Relaxed surfaces of Fe8AgRh7 (Pm-3m)

Miller indices refer to the conventional cell with roughly a = 6.0 Å. A slab's termination, or an adsorbate's site, needn't be the most stable one. Unless it was free, the lattice is the bulk crystal's, which may come from another functional.

A (110) slab (3 Ag, 24 Fe and 21 Rh atoms, net moment 100.7 μB), relaxed in r2SCAN with the first 16 atoms held:
48
Lattice="6.0144 0 0 0 8.5056 0 0 0 25.0558" pbc="T T F"
Ag 0 0 11.453
Rh 3.007 0 11.453
Fe 1.52 2.15 11.453
Fe 4.494 2.15 11.453
Rh 0 4.253 11.453
Rh 3.007 4.253 11.453
Fe 1.52 6.355 11.453
Fe 4.494 6.355 11.453
Fe 1.52 0 13.603
Fe 4.494 0 13.603
Rh 0 2.126 13.579
Rh 3.007 2.126 13.579
Fe 1.52 4.253 13.555
Fe 4.494 4.253 13.555
Rh 0 6.379 13.579
Rh 3.007 6.379 13.579
Ag 0 4.253 6.961
Fe 1.561 2.08 7.196
Fe 4.453 2.08 7.196
Fe 1.561 6.426 7.196
Fe 4.453 6.426 7.196
Rh 3.007 0 7.337
Rh 3.007 4.253 7.333
Rh 0 0 7.36
Fe 1.522 0 9.307
Fe 4.492 0 9.307
Rh 0 2.151 9.33
Fe 1.481 4.253 9.282
Fe 4.533 4.253 9.282
Rh 0 6.354 9.33
Rh 3.007 2.135 9.356
Rh 3.007 6.37 9.356
Rh 0 0 15.692
Rh 3.007 0 15.703
Fe 1.521 2.102 15.723
Fe 4.494 2.102 15.723
Rh 3.007 4.253 15.691
Fe 1.521 6.403 15.723
Fe 4.494 6.403 15.723
Ag 0 4.253 15.753
Rh 0 2.135 17.685
Rh 3.007 2.114 17.698
Rh 0 6.37 17.685
Rh 3.007 6.391 17.698
Fe 1.51 0 17.877
Fe 4.505 0 17.877
Fe 1.557 4.253 17.952
Fe 4.457 4.253 17.952

A (100) slab (2 Ag, 16 Fe and 14 Rh atoms, net moment 67.9 μB), relaxed in r2SCAN with the first 16 atoms held:
32
Lattice="6.0144 0 0 0 6.0144 0 0 0 24.9084" pbc="T T F"
Fe 1.52 1.52 10.174
Fe 4.494 1.52 10.174
Fe 1.52 4.494 10.174
Fe 4.494 4.494 10.174
Ag 0 0 11.694
Rh 3.007 0 11.694
Rh 0 3.007 11.694
Rh 3.007 3.007 11.694
Fe 1.52 1.52 13.214
Fe 4.494 1.52 13.214
Fe 1.52 4.494 13.214
Fe 4.494 4.494 13.214
Rh 0 0 14.701
Rh 3.007 0 14.701
Rh 0 3.007 14.701
Rh 3.007 3.007 14.701
Fe 1.378 1.378 7.236
Fe 4.636 1.378 7.236
Fe 1.378 4.636 7.236
Fe 4.636 4.636 7.236
Rh 3.007 3.007 8.605
Rh 3.007 0 8.695
Rh 0 3.007 8.695
Rh 0 0 8.781
Fe 1.487 1.487 16.274
Fe 4.527 1.487 16.274
Fe 1.487 4.527 16.274
Fe 4.527 4.527 16.274
Rh 3.007 3.007 17.538
Rh 3.007 0 17.563
Rh 0 3.007 17.563
Ag 0 0 18.022

A (210) slab (4 Ag, 32 Fe and 28 Rh atoms, net moment 135.3 μB), relaxed in r2SCAN with the first 28 atoms held:
64
Lattice="6.0144 0 0 0 13.4486 0 0 0 25.1289" pbc="T T F"
Ag 0 2.69 10.54
Rh 3.007 2.69 10.54
Rh 0 9.414 10.54
Rh 3.007 9.414 10.54
Fe 1.52 4.73 11.22
Fe 4.494 4.73 11.22
Fe 1.52 11.439 11.19
Fe 4.494 11.439 11.19
Rh 0 0 11.884
Rh 3.007 0 11.884
Rh 0 6.724 11.884
Rh 3.007 6.724 11.884
Fe 1.52 8.719 12.549
Fe 4.494 8.719 12.549
Fe 1.52 2.01 12.579
Fe 4.494 2.01 12.579
Rh 0 4.035 13.229
Rh 3.007 4.035 13.229
Ag 0 10.759 13.229
Rh 3.007 10.759 13.229
Fe 1.52 6.059 13.879
Fe 4.494 6.059 13.879
Fe 1.52 12.799 13.909
Fe 4.494 12.799 13.909
Rh 0 1.345 14.574
Rh 3.007 1.345 14.574
Rh 0 8.069 14.574
Rh 3.007 8.069 14.574
Fe 1.538 12.836 7.334
Fe 4.477 12.836 7.334
Ag 0 7.763 7.654
Rh 0 1.341 8.022
Rh 3.007 1.339 8.01
Rh 3.007 8.064 8.03
Fe 1.53 3.41 8.411
Fe 4.484 3.41 8.411
Fe 1.457 10.005 8.461
Fe 4.558 10.005 8.461
Rh 0 12.018 9.172
Rh 3.007 11.976 9.155
Rh 0 5.32 9.306
Rh 3.007 5.326 9.289
Fe 1.496 7.374 9.827
Fe 4.518 7.374 9.827
Fe 1.524 0.615 9.859
Fe 4.491 0.615 9.859
Fe 1.527 3.379 15.274
Fe 4.487 3.379 15.274
Fe 1.533 10.099 15.28
Fe 4.482 10.099 15.28
Rh 3.007 5.483 15.821
Rh 0 12.161 15.864
Rh 3.007 12.175 15.883
Ag 0 5.419 16.149
Fe 1.579 7.52 16.649
Fe 4.435 7.52 16.649
Fe 1.513 0.651 16.701
Fe 4.501 0.651 16.701
Rh 0 2.646 17.07
Rh 3.007 2.65 17.075
Rh 0 9.49 17.114
Rh 3.007 9.556 17.166
Fe 1.465 11.579 17.801
Fe 4.549 11.579 17.801

A (211) slab (5 Ag, 40 Fe and 35 Rh atoms, net moment 170 μB), relaxed in r2SCAN with the first 32 atoms held:
80
Lattice="8.5056 0 0 0 10.4172 0 0 0 25.4903" pbc="T T F"
Rh 2.126 0 10.91
Rh 6.379 0 10.91
Fe 2.103 2.595 10.897
Fe 6.403 2.595 10.897
Rh 2.126 5.209 10.91
Rh 6.379 5.209 10.91
Fe 2.15 7.823 10.924
Fe 6.355 7.823 10.924
Fe 4.253 0.839 12.138
Fe 0 0.878 12.111
Rh 0 3.472 12.138
Ag 4.253 3.472 12.138
Fe 4.253 6.106 12.138
Rh 0 8.681 12.138
Rh 4.253 8.681 12.138
Fe 0 6.067 12.166
Rh 2.126 1.736 13.366
Rh 6.379 1.736 13.366
Fe 2.103 4.35 13.38
Fe 6.403 4.35 13.38
Rh 2.126 6.945 13.366
Rh 6.379 6.945 13.366
Fe 2.15 9.539 13.352
Fe 6.355 9.539 13.352
Ag 0 0 14.594
Rh 4.253 0 14.594
Fe 0 2.633 14.594
Fe 4.253 2.595 14.621
Rh 0 5.209 14.594
Rh 4.253 5.209 14.594
Fe 0 7.784 14.594
Fe 4.253 7.823 14.566
Ag 4.253 10.203 7.045
Fe 0 7.775 7.198
Fe 0 2.535 7.318
Fe 4.253 7.578 7.344
Fe 4.253 2.497 7.356
Rh 4.253 5.048 7.398
Rh 0 5.151 7.449
Rh 0 10.394 7.453
Fe 2.162 0.861 8.336
Fe 6.343 0.861 8.336
Fe 2.163 6.036 8.322
Fe 6.343 6.036 8.322
Rh 2.126 3.372 8.488
Rh 6.38 3.372 8.488
Rh 2.122 8.59 8.478
Rh 6.384 8.59 8.478
Fe 4.253 9.559 9.62
Rh 0 1.709 9.705
Rh 4.253 1.71 9.736
Fe 0 4.291 9.674
Fe 4.253 4.348 9.655
Ag 0 6.928 9.685
Rh 4.253 6.955 9.731
Fe 0 9.563 9.684
Fe 2.159 0.892 15.819
Fe 6.347 0.892 15.819
Rh 2.128 3.496 15.78
Rh 6.378 3.496 15.78
Fe 2.154 6.097 15.814
Fe 6.351 6.097 15.814
Rh 2.151 8.66 15.791
Rh 6.355 8.66 15.791
Rh 0 1.82 17.004
Rh 4.253 1.801 17.035
Rh 0 7.008 16.998
Fe 0 4.353 17.132
Fe 4.253 9.585 17.131
Fe 4.253 4.281 17.171
Fe 0 9.57 17.162
Ag 4.253 6.954 17.377
Rh 2.125 0.085 18.056
Rh 6.381 0.085 18.056
Rh 2.107 5.231 18.058
Rh 6.398 5.231 18.058
Fe 2.118 2.661 18.172
Fe 6.388 2.661 18.172
Fe 1.96 7.958 18.207
Fe 6.546 7.958 18.207
